Relaxed structures from a DFT study of these cases:
- Al vacancy in OsAl (Pm-3m)
- interstitial Os in OsAl (Pm-3m)
- interstitial Al in OsAl (Pm-3m)
- Os on Al's site in OsAl (Pm-3m)
- Os vacancy in OsAl (Pm-3m)
- Al on Os's site in OsAl (Pm-3m)

They can include metastable forms and reference structures, such as a clean host or a free molecule. Learned potentials proposed many of the starting structures, and made any amorphous part.

A periodic cell (109 Al and 108 Os atoms), relaxed in r2SCAN:
217
Lattice="8.9941 8.9941 8.9941 -8.9941 8.9941 -8.9941 -8.9941 -8.9941 8.9941" pbc="T T T"
Os -7.538 7.588 -7.405
Al -8.994 8.246 -5.248
Os -7.538 10.403 -4.59
Os -10.517 4.506 -4.474
Os -7.471 4.506 -4.474
Os -4.494 7.486 -4.488
Os -4.477 13.506 -4.478
Os -7.178 7.317 -4.319
Al -8.994 5.951 -2.953
Al -6.004 11.968 -3.023
Al -12.081 5.873 -2.875
Al -5.907 5.873 -2.875
Al -5.952 9.073 -2.948
Os -1.524 1.523 -1.491
Os -10.48 4.463 -1.465
Os -7.508 4.463 -1.465
Os -4.497 4.498 -1.5
Os -7.471 7.472 -1.508
Os -4.476 7.505 -1.485
Os -4.478 10.513 -1.486
Os -1.493 13.51 -1.482
Al -3.087 3.123 -0.125
Al -8.994 0 0.002
Al -11.987 2.992 0.006
Al -8.994 2.972 0.026
Al -6.001 2.992 0.006
Al -8.994 6.001 0.003
Al -5.996 5.996 0.01
Al -2.998 6.008 -0.002
Al 0 6 0.004
Al -8.994 8.985 -0.008
Al -5.993 8.997 -0.003
Al -2.989 9 0.009
Al 0 8.998 0.009
Al -2.992 11.996 0.002
Al 0 11.991 -0.001
Al 0 15.03 0.038
Os -16.169 1.679 1.319
Os -1.819 1.679 1.319
Os -13.462 -1.499 1.498
Os -4.526 -1.499 1.498
Os -13.488 1.509 1.489
Os -10.501 1.494 1.504
Os -7.487 1.494 1.504
Os -4.5 1.509 1.489
Os -13.47 4.513 1.508
Os -10.487 4.5 1.505
Os -7.501 4.5 1.505
Os -4.519 4.513 1.508
Os -1.524 4.489 1.475
Os -7.495 7.498 1.495
Os -4.497 7.499 1.502
Os -1.499 7.492 1.501
Os 1.499 7.492 1.501
Os -7.497 10.488 1.493
Os -4.497 10.493 1.5
Os -1.497 10.499 1.504
Os 1.497 10.499 1.504
Os -1.503 13.483 1.488
Os -1.456 -1.407 1.589
Al 0 0.752 2.246
Al -3.042 14.94 2.919
Al -8.994 -2.995 2.996
Al -14.939 0 2.998
Al -11.988 0.001 2.997
Al -8.994 0.001 2.997
Al -6 0.001 2.997
Al -3.049 0 2.998
Al -11.983 3.006 3.003
Al -8.994 2.996 2.998
Al -6.005 3.006 3.003
Al 0 3.133 3.002
Al -8.994 6.007 3
Al -6.005 6.007 3.002
Al -3.002 5.995 2.999
Al 0 5.99 2.987
Al -5.999 8.995 2.997
Al -2.996 8.995 2.997
Al 0 8.995 2.997
Al 2.996 8.995 2.997
Al -3.002 11.995 2.995
Al 0 12 3.007
Al 0 14.858 2.993
Al -3.042 3.05 3.076
Al 3.042 3.05 3.076
Os -1.456 1.409 4.405
Os -10.501 -1.493 4.491
Os -7.487 -1.493 4.491
Os -4.5 -1.508 4.506
Os -13.462 1.5 4.497
Os -10.487 1.502 4.499
Os -7.501 1.502 4.499
Os -4.526 1.5 4.497
Os -10.487 4.502 4.499
Os -7.501 4.502 4.499
Os -4.517 4.511 4.516
Os -1.503 4.507 4.507
Os 1.503 4.507 4.507
Os -7.497 7.502 4.501
Os -4.497 7.497 4.495
Os -1.497 7.491 4.49
Os 1.497 7.491 4.49
Os -7.495 10.492 4.5
Os -4.497 10.49 4.493
Os -1.499 10.497 4.494
Os 1.499 10.497 4.494
Os -1.816 -1.677 4.675
Al -11.987 -2.991 5.989
Al -8.994 -2.97 5.968
Al -6.001 -2.991 5.989
Al -11.983 0.006 6.002
Al -8.994 0.002 5.993
Al -6.005 0.006 6.002
Al -3.042 0.079 6.046
Al -11.976 3.007 6.003
Al -8.994 3.009 6.005
Al -6.013 3.007 6.003
Al -2.99 2.974 5.971
Al 0 2.96 5.956
Al -11.986 6 5.999
Al -8.994 5.997 5.993
Al -6.002 6 5.999
Al -2.992 5.994 5.993
Al 0 5.999 5.996
Al 2.992 5.994 5.993
Al -5.992 8.993 5.997
Al -2.989 8.99 5.986
Al 0 8.992 5.986
Al 2.989 8.99 5.986
Al 5.992 8.993 5.997
Al -2.998 11.982 5.996
Al 0 11.989 5.991
Al 2.998 11.982 5.996
Al 0 0.006 6.129
Os -7.471 -7.471 7.503
Os -10.479 -4.461 7.459
Os -7.509 -4.461 7.459
Os -4.497 -4.496 7.494
Os -10.487 -1.492 7.497
Os -7.501 -1.492 7.497
Os -4.518 -1.489 7.51
Os -1.523 -1.522 7.486
Os -10.487 1.502 7.498
Os -7.501 1.502 7.498
Os -4.517 1.519 7.508
Os -1.503 1.51 7.504
Os 1.503 1.51 7.504
Os -7.501 4.516 7.512
Os -4.497 4.498 7.494
Os -1.493 4.48 7.477
Os 1.493 4.48 7.477
Os 4.497 4.498 7.494
Os -10.497 7.485 7.485
Os -7.491 7.485 7.485
Os -4.477 7.476 7.481
Os -1.493 7.494 7.49
Os 1.493 7.494 7.49
Os 4.477 7.476 7.481
Os -4.475 10.484 7.479
Os -1.493 10.488 7.492
Os 1.493 10.488 7.492
Os 4.475 10.484 7.479
Al -8.994 -5.95 8.948
Al -5.907 -5.871 8.869
Al -5.952 8.916 8.942
Al 5.952 8.916 8.942
Al -8.994 8.99 8.859
Al -5.996 -2.986 8.992
Al -2.998 -2.998 9.004
Al -6.005 0.006 9.003
Al -3.002 0.003 8.991
Al -6.002 3.002 8.996
Al -2.992 2.996 8.99
Al 0 2.999 8.996
Al 2.992 2.996 8.99
Al -6.004 6.021 9.018
Al -2.981 5.989 8.985
Al 0 5.987 8.984
Al 2.981 5.989 8.985
Al 6.004 6.021 9.018
Al -2.989 8.99 8.986
Al 2.989 8.99 8.986
Os -7.471 -4.505 10.469
Os -4.497 -1.495 10.496
Os -1.499 -1.496 10.489
Os -4.497 1.498 10.494
Os -1.497 1.494 10.488
Os -7.491 4.489 10.482
Os -4.478 4.484 10.473
Os -1.493 4.494 10.49
Os 1.493 4.494 10.49
Os 4.478 4.484 10.473
Os -1.493 7.493 10.49
Os 1.493 7.493 10.49
Al -5.952 5.946 11.913
Al -5.992 -2.999 11.993
Al -2.989 -2.988 11.996
Al -2.996 0.001 11.991
Al 0 0.001 11.991
Al -5.993 3.001 11.99
Al -2.989 2.989 11.986
Al 0 2.989 11.988
Al 2.989 2.989 11.986
Al -2.989 5.99 11.986
Al 2.989 5.99 11.986
Os -4.497 -1.497 13.489
Os -1.497 -1.492 13.495
Os -4.497 1.496 13.487
Os -1.499 1.497 13.494
Os -4.476 4.483 13.481
Os -1.493 4.495 13.484
Os 1.493 4.495 13.484
Os 4.476 4.483 13.481
Al 0 0.011 14.996
Al -2.998 3 14.979
Al 0 2.994 14.986
Al 2.998 3 14.979

A periodic cell (108 Al and 109 Os atoms), relaxed in r2SCAN:
217
Lattice="8.9941 8.9941 8.9941 -8.9941 8.9941 -8.9941 -8.9941 -8.9941 8.9941" pbc="T T T"
Os -7.509 7.55 -7.465
Al -5.972 8.92 -5.922
Al -8.994 8.417 -5.419
Os -7.509 10.463 -4.552
Os -10.504 4.491 -4.489
Os -7.484 4.491 -4.489
Os -4.482 7.47 -4.472
Os -7.326 7.334 -4.336
Al -5.971 9.038 -2.977
Al -5.994 11.982 -3.004
Al -12.041 5.927 -2.929
Al -8.994 5.928 -2.93
Al -5.947 5.927 -2.929
Al -8.994 8.99 -2.923
Os -16.446 1.532 -1.477
Os -1.542 1.532 -1.477
Os -13.444 4.531 -1.533
Os -10.49 4.465 -1.467
Os -7.499 4.465 -1.467
Os -4.544 4.531 -1.533
Os -7.484 7.487 -1.493
Os -4.487 7.506 -1.491
Os -1.495 7.502 -1.496
Os -4.483 10.502 -1.491
Os -1.493 10.495 -1.492
Os -1.496 13.496 -1.492
Al -3.106 3.197 -0.199
Al -8.994 0.003 0.004
Al -11.99 2.988 0.01
Al -8.994 2.971 0.027
Al -5.998 2.988 0.01
Al -8.994 5.998 0.003
Al -6.005 6.006 0.014
Al -3.007 6.008 -0.01
Al 0 5.995 0.016
Al -5.995 9.001 -0.001
Al -2.994 8.998 0.007
Al 0 8.994 0.01
Al -2.994 11.996 0.004
Al 0 11.996 0.006
Al 0 15.006 0.018
Os -15.952 1.676 1.322
Os -2.036 1.676 1.322
Os -13.471 -1.496 1.5
Os -4.517 -1.496 1.5
Os -1.485 -1.444 1.529
Os -13.481 1.477 1.521
Os -10.506 1.489 1.509
Os -7.482 1.489 1.509
Os -4.507 1.477 1.521
Os -13.463 4.517 1.502
Os -10.482 4.5 1.502
Os -7.506 4.5 1.502
Os -4.525 4.517 1.502
Os -1.542 4.475 1.466
Os -7.501 7.504 1.5
Os -4.502 7.502 1.501
Os -1.503 7.49 1.496
Os -4.497 10.493 1.499
Os -1.498 10.496 1.5
Os 1.498 10.496 1.5
Os -1.504 13.493 1.494
Os 0 0.962 2.036
Al -11.981 -0.021 3.019
Al -8.994 -0.001 2.999
Al -6.007 -0.021 3.019
Al -11.979 3.016 3.011
Al -8.994 2.994 2.995
Al -6.009 3.016 3.011
Al -11.978 6.007 2.997
Al -8.994 6.003 3.001
Al -6.01 6.007 2.997
Al -3.005 5.998 2.995
Al 0 5.99 2.975
Al -5.998 8.998 2.999
Al -2.996 8.993 2.994
Al 0 8.988 2.988
Al -6 11.985 2.994
Al -2.999 11.993 2.991
Al 0 11.998 2.993
Al 0 14.915 3.002
Al -3.022 -0.074 3.072
Al -3.064 3.111 3.125
Al 3.064 3.111 3.125
Al 0 3.211 3.069
Os -1.485 1.469 4.442
Os -10.494 -1.497 4.495
Os -7.494 -1.497 4.495
Os -4.512 -1.524 4.522
Os -13.471 1.498 4.494
Os -10.487 1.501 4.498
Os -7.501 1.501 4.498
Os -4.517 1.498 4.494
Os -13.456 4.528 4.529
Os -10.486 4.498 4.498
Os -7.502 4.498 4.498
Os -4.532 4.528 4.529
Os -1.511 4.533 4.532
Os 1.511 4.533 4.532
Os -7.499 7.505 4.499
Os -4.497 7.499 4.494
Os -1.495 7.493 4.488
Os 1.495 7.493 4.488
Os -4.492 10.491 4.49
Os -1.493 10.492 4.488
Os 1.493 10.492 4.488
Os -1.668 -1.66 4.658
Al -11.983 -2.994 5.992
Al -8.994 -2.964 5.962
Al -6.005 -2.994 5.992
Al -11.985 0.006 5.999
Al -8.994 0.005 5.994
Al -6.003 0.006 5.999
Al -3.023 0.043 6.017
Al -11.981 2.995 6.002
Al -8.994 2.999 6.001
Al -6.007 2.995 6.002
Al -3 2.987 5.99
Al 0 2.98 5.98
Al -11.984 5.995 5.993
Al -8.994 5.984 5.981
Al -6.004 5.995 5.993
Al -2.99 5.999 5.997
Al 0 6.011 6.008
Al 2.99 5.999 5.997
Al -5.989 8.997 5.994
Al -2.984 8.995 5.985
Al 0 8.991 5.989
Al 2.984 8.995 5.985
Al 5.989 8.997 5.994
Al -2.989 11.978 5.986
Al 0 11.989 5.994
Al 2.989 11.978 5.986
Os -10.466 -4.451 7.449
Os -7.522 -4.451 7.449
Os -7.499 -1.492 7.499
Os -4.507 -1.488 7.504
Os -1.51 -1.507 7.501
Os -7.501 1.5 7.502
Os -4.511 1.508 7.503
Os -1.504 1.504 7.493
Os 1.504 1.504 7.493
Os -7.498 4.502 7.502
Os -4.497 4.496 7.496
Os -1.496 4.49 7.49
Os 1.496 4.49 7.49
Os 4.497 4.496 7.496
Os -10.505 7.46 7.459
Os -7.483 7.46 7.459
Os -4.462 7.463 7.464
Os -1.492 7.494 7.494
Os 1.492 7.494 7.494
Os 4.462 7.463 7.464
Os -4.469 10.49 7.475
Os -1.488 10.49 7.492
Os 1.488 10.49 7.492
Os 4.469 10.49 7.475
Al -5.888 -5.797 8.795
Al -8.994 8.924 8.781
Al -5.93 8.867 8.881
Al 5.93 8.867 8.881
Al -8.994 -5.961 8.959
Al -5.987 -2.986 8.984
Al -2.989 -2.988 9.009
Al -6 0.004 9.001
Al -2.999 0.007 8.993
Al 0 0.005 8.988
Al -6 3.002 8.999
Al -2.994 2.994 8.99
Al 0 2.992 8.99
Al 2.994 2.994 8.99
Al -5.994 6.002 9.005
Al -2.987 5.99 8.997
Al 0 5.991 8.993
Al 2.987 5.99 8.997
Al 5.994 6.002 9.005
Al -2.985 8.981 8.976
Al 2.985 8.981 8.976
Os -7.452 -4.519 10.46
Os -7.491 -1.504 10.491
Os -4.492 -1.492 10.495
Os -1.493 -1.49 10.494
Os -4.497 1.499 10.493
Os -1.498 1.498 10.49
Os 1.498 1.498 10.49
Os -7.49 4.499 10.488
Os -4.483 4.489 10.484
Os -1.493 4.49 10.492
Os 1.493 4.49 10.492
Os 4.483 4.489 10.484
Os -1.493 7.494 10.491
Os 1.493 7.494 10.491
Al -5.971 5.975 11.949
Al 5.971 5.975 11.949
Al -5.989 -2.996 11.989
Al -5.998 -0.001 11.988
Al -2.996 0.004 11.993
Al 0 0.011 11.998
Al -5.995 2.999 11.985
Al -2.994 2.991 11.989
Al 0 2.988 11.993
Al -2.991 5.993 11.986
Al 0 5.998 11.988
Al 2.991 5.993 11.986
Os -4.497 -1.496 13.488
Os -1.495 -1.49 13.494
Os -4.502 1.497 13.484
Os -1.503 1.502 13.496
Os 1.503 1.502 13.496
Os -4.487 4.489 13.48
Os -1.495 4.494 13.484
Os 1.495 4.494 13.484
Os 4.487 4.489 13.48
Al 0 0.023 14.996
Al -3.007 3.008 14.978
Al 0 2.982 14.991
Al 3.007 3.008 14.978

A periodic cell (107 Al and 108 Os atoms), relaxed in r2SCAN:
215
Lattice="8.9941 8.9941 8.9941 -8.9941 8.9941 -8.9941 -8.9941 -8.9941 8.9941" pbc="T T T"
Os -7.558 7.558 -7.558
Al -8.994 6.004 -6.004
Al -6.021 6.021 -6.021
Al -6.004 8.994 -6.004
Os -10.496 4.504 -4.504
Os -7.492 4.504 -4.504
Os -4.497 4.497 -4.497
Os -7.493 7.493 -4.498
Os -4.504 7.492 -4.504
Os -4.504 10.496 -4.504
Al -11.99 3.001 -3.001
Al -8.994 3.001 -3.001
Al -5.998 3.001 -3.001
Al -2.973 2.973 -2.973
Al -8.994 5.995 -3
Al -5.993 5.993 -2.996
Al -3.001 5.998 -3.001
Al -5.995 8.994 -3
Al -3.001 8.994 -3.001
Al -3.001 11.99 -3.001
Os -13.492 1.501 -1.501
Os -10.495 1.499 -1.499
Os -7.493 1.499 -1.499
Os -4.496 1.501 -1.501
Os -10.493 4.497 -1.498
Os -7.496 4.497 -1.498
Os -4.49 4.49 -1.502
Os -1.501 4.496 -1.501
Os -7.495 7.495 -1.501
Os -4.497 7.496 -1.498
Os -1.499 7.493 -1.499
Os -4.497 10.493 -1.498
Os -1.499 10.495 -1.499
Os -1.501 13.492 -1.501
Os -1.436 1.436 -1.436
Al -14.953 0 0
Al -11.994 0 0
Al -8.994 0 0
Al -5.994 0 0
Al -3.036 0 0
Al -11.994 2.999 0
Al -8.994 2.995 0
Al -5.994 2.999 0
Al -2.99 2.99 0
Al 0 3.036 0
Al -8.994 5.999 0
Al -5.993 5.993 0
Al -2.999 5.994 0
Al 0 5.994 0
Al -5.999 8.994 0
Al -2.995 8.994 0
Al 0 8.994 0
Al -2.999 11.994 0
Al 0 11.994 0
Al 0 14.953 0
Os -1.436 -1.436 1.436
Os -1.436 1.436 1.436
Os 1.436 1.436 1.436
Os -13.492 -1.501 1.501
Os -10.495 -1.499 1.499
Os -7.493 -1.499 1.499
Os -4.496 -1.501 1.501
Os -13.492 1.501 1.501
Os -10.495 1.499 1.499
Os -7.493 1.499 1.499
Os -4.496 1.501 1.501
Os -10.493 4.497 1.498
Os -7.496 4.497 1.498
Os -4.49 4.49 1.502
Os -1.501 4.496 1.501
Os 1.501 4.496 1.501
Os -7.495 7.495 1.501
Os -4.497 7.496 1.498
Os -1.499 7.493 1.499
Os 1.499 7.493 1.499
Os -4.497 10.493 1.498
Os -1.499 10.495 1.499
Os 1.499 10.495 1.499
Os -1.501 13.492 1.501
Os 1.501 13.492 1.501
Al -11.99 -3.001 3.001
Al -8.994 -3.001 3.001
Al -5.998 -3.001 3.001
Al -2.973 -2.973 2.973
Al -11.994 0 2.999
Al -8.994 0 2.995
Al -5.994 0 2.999
Al -2.99 0 2.99
Al 0 0 3.036
Al -11.99 3.001 3.001
Al -8.994 3.001 3.001
Al -5.998 3.001 3.001
Al -2.973 2.973 2.973
Al 0 2.99 2.99
Al 2.973 2.973 2.973
Al -8.994 5.995 3
Al -5.993 5.993 2.996
Al -3.001 5.998 3.001
Al 0 5.994 2.999
Al 3.001 5.998 3.001
Al -5.995 8.994 3
Al -3.001 8.994 3.001
Al 0 8.994 2.995
Al 3.001 8.994 3.001
Al -3.001 11.99 3.001
Al 0 11.994 2.999
Al 3.001 11.99 3.001
Os -10.496 -4.504 4.504
Os -7.492 -4.504 4.504
Os -4.497 -4.497 4.497
Os -10.493 -1.498 4.497
Os -7.496 -1.498 4.497
Os -4.49 -1.502 4.49
Os -1.501 -1.501 4.496
Os -10.493 1.498 4.497
Os -7.496 1.498 4.497
Os -4.49 1.502 4.49
Os -1.501 1.501 4.496
Os 1.501 1.501 4.496
Os -10.496 4.504 4.504
Os -7.492 4.504 4.504
Os -4.497 4.497 4.497
Os -1.502 4.49 4.49
Os 1.502 4.49 4.49
Os 4.497 4.497 4.497
Os -7.493 7.493 4.498
Os -4.504 7.492 4.504
Os -1.498 7.496 4.497
Os 1.498 7.496 4.497
Os 4.504 7.492 4.504
Os -4.504 10.496 4.504
Os -1.498 10.493 4.497
Os 1.498 10.493 4.497
Os 4.504 10.496 4.504
Al -8.994 -6.004 6.004
Al -6.021 -6.021 6.021
Al -8.994 -3 5.995
Al -5.993 -2.996 5.993
Al -3.001 -3.001 5.998
Al -8.994 0 5.999
Al -5.993 0 5.993
Al -2.999 0 5.994
Al 0 0 5.994
Al -8.994 3 5.995
Al -5.993 2.996 5.993
Al -3.001 3.001 5.998
Al 0 2.999 5.994
Al 3.001 3.001 5.998
Al -8.994 6.004 6.004
Al -6.021 6.021 6.021
Al -2.996 5.993 5.993
Al 0 5.993 5.993
Al 2.996 5.993 5.993
Al 6.021 6.021 6.021
Al -6.004 8.994 6.004
Al -3 8.994 5.995
Al 0 8.994 5.999
Al 3 8.994 5.995
Al 6.004 8.994 6.004
Os -7.493 -4.498 7.493
Os -4.504 -4.504 7.492
Os -7.495 -1.501 7.495
Os -4.497 -1.498 7.496
Os -1.499 -1.499 7.493
Os -7.495 1.501 7.495
Os -4.497 1.498 7.496
Os -1.499 1.499 7.493
Os 1.499 1.499 7.493
Os -7.493 4.498 7.493
Os -4.504 4.504 7.492
Os -1.498 4.497 7.496
Os 1.498 4.497 7.496
Os 4.504 4.504 7.492
Os -4.498 7.493 7.493
Os -1.501 7.495 7.495
Os 1.501 7.495 7.495
Os 4.498 7.493 7.493
Os -7.558 -7.558 7.558
Os -7.558 7.558 7.558
Os 7.558 7.558 7.558
Al -6.004 -6.004 8.994
Al -5.995 -3 8.994
Al -3.001 -3.001 8.994
Al -5.999 0 8.994
Al -2.995 0 8.994
Al 0 0 8.994
Al -5.995 3 8.994
Al -3.001 3.001 8.994
Al 0 2.995 8.994
Al 3.001 3.001 8.994
Al -6.004 6.004 8.994
Al -3 5.995 8.994
Al 0 5.999 8.994
Al 3 5.995 8.994
Al 6.004 6.004 8.994
Os -4.504 -4.504 10.496
Os -4.497 -1.498 10.493
Os -1.499 -1.499 10.495
Os -4.497 1.498 10.493
Os -1.499 1.499 10.495
Os 1.499 1.499 10.495
Os -4.504 4.504 10.496
Os -1.498 4.497 10.493
Os 1.498 4.497 10.493
Os 4.504 4.504 10.496
Al -3.001 -3.001 11.99
Al -2.999 0 11.994
Al 0 0 11.994
Al -3.001 3.001 11.99
Al 0 2.999 11.994
Al 3.001 3.001 11.99
Os -1.501 -1.501 13.492
Os -1.501 1.501 13.492
Os 1.501 1.501 13.492
Al 0 0 14.953

A periodic cell (108 Al and 107 Os atoms), relaxed in r2SCAN:
215
Lattice="8.9941 8.9941 8.9941 -8.9941 8.9941 -8.9941 -8.9941 -8.9941 8.9941" pbc="T T T"
Al -9.002 5.989 -5.988
Al -5.988 5.989 -5.988
Al -6.018 9.016 -6.018
Os -10.497 4.497 -4.493
Os -4.493 4.497 -4.493
Os -7.495 7.515 -4.517
Os -4.502 7.5 -4.502
Os -4.517 10.493 -4.517
Al -12.001 2.991 -2.989
Al -8.996 3 -2.998
Al -5.994 3 -2.998
Al -2.989 2.991 -2.989
Al -8.987 6.005 -3.007
Al -6.003 6.005 -3.007
Al -2.998 5.996 -2.998
Al -5.988 8.986 -2.991
Al -3.007 9.001 -3.007
Al -3.007 11.985 -3.007
Os -13.512 1.499 -1.479
Os -10.489 1.499 -1.499
Os -4.501 1.499 -1.499
Os -1.479 1.499 -1.479
Os -10.493 4.501 -1.503
Os -7.495 4.502 -1.504
Os -4.497 4.501 -1.503
Os -1.494 4.492 -1.494
Os -7.495 7.495 -1.495
Os -4.493 7.491 -1.499
Os -1.503 7.495 -1.503
Os -4.497 10.493 -1.495
Os -1.504 10.493 -1.504
Os -1.503 13.491 -1.503
Al -15.012 0.022 0.022
Al 0.022 0.022 0.022
Al -11.985 3.006 -0.008
Al -8.991 3 -0.002
Al -5.999 3 -0.002
Al -3.005 3.006 -0.008
Al 0.022 2.976 0.022
Al -8.996 5.996 -0.002
Al -5.994 5.996 -0.002
Al -2.989 5.987 0.007
Al -0.008 6.003 -0.008
Al -5.994 8.992 0.003
Al -2.998 8.992 -0.002
Al -0.002 8.997 -0.002
Al -2.998 11.994 -0.002
Al -0.002 11.989 -0.002
Al -0.008 14.983 -0.008
Os -13.512 -1.479 1.499
Os -10.489 -1.499 1.499
Os -4.501 -1.499 1.499
Os -1.479 -1.479 1.499
Os -13.457 1.499 1.499
Os -10.479 1.499 1.499
Os -7.495 1.499 1.499
Os -4.512 1.499 1.499
Os -1.533 1.499 1.499
Os -10.489 4.497 1.499
Os -7.495 4.502 1.499
Os -4.501 4.497 1.499
Os -1.479 4.477 1.499
Os 1.499 4.531 1.499
Os -7.495 7.49 1.499
Os -4.492 7.49 1.499
Os -1.499 7.499 1.499
Os 1.499 7.51 1.499
Os -4.492 10.493 1.499
Os -1.504 10.493 1.499
Os 1.499 10.493 1.499
Os -1.499 13.487 1.499
Os 1.499 13.477 1.499
Os 1.499 16.455 1.499
Al -12.001 -2.989 2.991
Al -8.996 -2.998 3
Al -5.994 -2.998 3
Al -2.989 -2.989 2.991
Al -11.985 -0.008 3.006
Al -8.991 -0.002 3
Al -5.999 -0.002 3
Al -3.005 -0.008 3.006
Al 0.022 0.022 2.976
Al -11.985 3.006 3.006
Al -8.991 3 3
Al -5.999 3 3
Al -3.005 3.006 3.006
Al 0.022 2.976 2.976
Al 2.976 2.976 2.976
Al -8.996 5.996 3
Al -5.994 5.996 3
Al -2.989 5.987 2.991
Al -0.008 6.003 3.006
Al 3.006 6.003 3.006
Al -5.994 8.992 2.995
Al -2.998 8.992 3
Al -0.002 8.997 3
Al 3 8.997 3
Al -2.998 11.994 3
Al -0.002 11.989 3
Al 3 11.989 3
Os -10.497 -4.493 4.497
Os -4.493 -4.493 4.497
Os -10.493 -1.503 4.501
Os -7.495 -1.504 4.502
Os -4.497 -1.503 4.501
Os -1.494 -1.494 4.492
Os -10.489 1.499 4.497
Os -7.495 1.499 4.502
Os -4.501 1.499 4.497
Os -1.479 1.499 4.477
Os 1.499 1.499 4.531
Os -10.493 4.501 4.501
Os -7.495 4.502 4.502
Os -4.497 4.501 4.501
Os -1.494 4.492 4.492
Os 1.499 4.477 4.477
Os 4.492 4.492 4.492
Os -7.495 7.495 4.493
Os -4.493 7.491 4.497
Os -1.503 7.495 4.501
Os 1.499 7.499 4.497
Os 4.501 7.495 4.501
Os -4.497 10.493 4.493
Os -1.504 10.493 4.502
Os 1.499 10.493 4.502
Os 4.502 10.493 4.502
Os 1.499 13.487 4.497
Al -9.002 -5.988 5.989
Al -5.988 -5.988 5.989
Al -8.987 -3.007 6.005
Al -6.003 -3.007 6.005
Al -2.998 -2.998 5.996
Al -8.996 -0.002 5.996
Al -5.994 -0.002 5.996
Al -2.989 0.007 5.987
Al -0.008 -0.008 6.003
Al -8.996 3 5.996
Al -5.994 3 5.996
Al -2.989 2.991 5.987
Al -0.008 3.006 6.003
Al 3.006 3.006 6.003
Al -8.987 6.005 6.005
Al -6.003 6.005 6.005
Al -2.998 5.996 5.996
Al 0.007 5.987 5.987
Al 2.991 5.987 5.987
Al 5.996 5.996 5.996
Al -5.988 8.986 5.989
Al -3.007 9.001 6.005
Al -0.002 8.992 5.996
Al 3 8.992 5.996
Al 6.005 9.001 6.005
Os -7.495 -4.517 7.515
Os -4.502 -4.502 7.5
Os -7.495 -1.495 7.495
Os -4.493 -1.499 7.491
Os -1.503 -1.503 7.495
Os -7.495 1.499 7.49
Os -4.492 1.499 7.49
Os -1.499 1.499 7.499
Os 1.499 1.499 7.51
Os -7.495 4.493 7.495
Os -4.493 4.497 7.491
Os -1.503 4.501 7.495
Os 1.499 4.497 7.499
Os 4.501 4.501 7.495
Os -7.495 7.515 7.515
Os -4.502 7.5 7.5
Os -1.499 7.491 7.491
Os 1.499 7.49 7.49
Os 4.497 7.491 7.491
Os 7.5 7.5 7.5
Os 1.499 10.493 7.49
Al -6.018 -6.018 9.016
Al -5.988 -2.991 8.986
Al -3.007 -3.007 9.001
Al -5.994 0.003 8.992
Al -2.998 -0.002 8.992
Al -0.002 -0.002 8.997
Al -5.994 2.995 8.992
Al -2.998 3 8.992
Al -0.002 3 8.997
Al 3 3 8.997
Al -5.988 5.989 8.986
Al -3.007 6.005 9.001
Al -0.002 5.996 8.992
Al 3 5.996 8.992
Al 6.005 6.005 9.001
Al -2.991 8.986 8.986
Al 0.003 8.992 8.992
Al 2.995 8.992 8.992
Al 5.989 8.986 8.986
Os -4.517 -4.517 10.493
Os -4.497 -1.495 10.493
Os -1.504 -1.504 10.493
Os -4.492 1.499 10.493
Os -1.504 1.499 10.493
Os 1.499 1.499 10.493
Os -4.497 4.493 10.493
Os -1.504 4.502 10.493
Os 1.499 4.502 10.493
Os 4.502 4.502 10.493
Os 1.499 7.49 10.493
Al -3.007 -3.007 11.985
Al -2.998 -0.002 11.994
Al -0.002 -0.002 11.989
Al -2.998 3 11.994
Al -0.002 3 11.989
Al 3 3 11.989
Os -1.503 -1.503 13.491
Os -1.499 1.499 13.487
Os 1.499 1.499 13.477
Os 1.499 4.497 13.487
Al -0.008 -0.008 14.983
Os 1.499 1.499 16.455
